Relaxed crystal structures

FeTi3S6 (P-31c), relaxed in r2SCAN:
{"group": "P-31c", "cell": {"a": 5.961, "c": 11.42}, "sites": [["Ti", "2b", 0, 0, 0], ["Fe", "2c", "1/3", "2/3", 0.25], ["Ti", "4f", "1/3", "2/3", 0.5007], ["S", "12i", 0.0009, 0.3326, 0.1249]]}

Mn2Te3 (P-31c), relaxed in r2SCAN:
{"group": "P-31c", "cell": {"a": 7.031, "c": 12.476}, "sites": [["Mn", "2b", 0, 0, 0], ["Mn", "2c", "1/3", "2/3", 0.25], ["Mn", "4f", "1/3", "2/3", 0.5067], ["Te", "12i", 0.0049, 0.3339, 0.1235]]}

Mn3CrTe6 (P-31c), relaxed in r2SCAN:
{"group": "P-31c", "cell": {"a": 7.009, "c": 12.378}, "sites": [["Mn", "2b", 0, 0, 0], ["Cr", "2c", "1/3", "2/3", 0.25], ["Mn", "4f", "1/3", "2/3", 0.509], ["Te", "12i", 0.0066, 0.3358, 0.1253]]}

MgMn3Te6 (P-31c), relaxed in r2SCAN:
{"group": "P-31c", "cell": {"a": 7.07, "c": 12.677}, "sites": [["Mg", "2b", 0, 0, 0], ["Mn", "2c", "1/3", "2/3", 0.25], ["Mn", "4f", "1/3", "2/3", 0.5065], ["Te", "12i", 0.0066, 0.3475, 0.1222]]}

Mn3FeTe6 (P-31c), relaxed in r2SCAN:
{"group": "P-31c", "cell": {"a": 6.966, "c": 12.476}, "sites": [["Fe", "2b", 0, 0, 0], ["Mn", "2c", "1/3", "2/3", 0.25], ["Mn", "4f", "1/3", "2/3", 0.5052], ["Te", "12i", 0.0033, 0.3312, 0.1226]]}
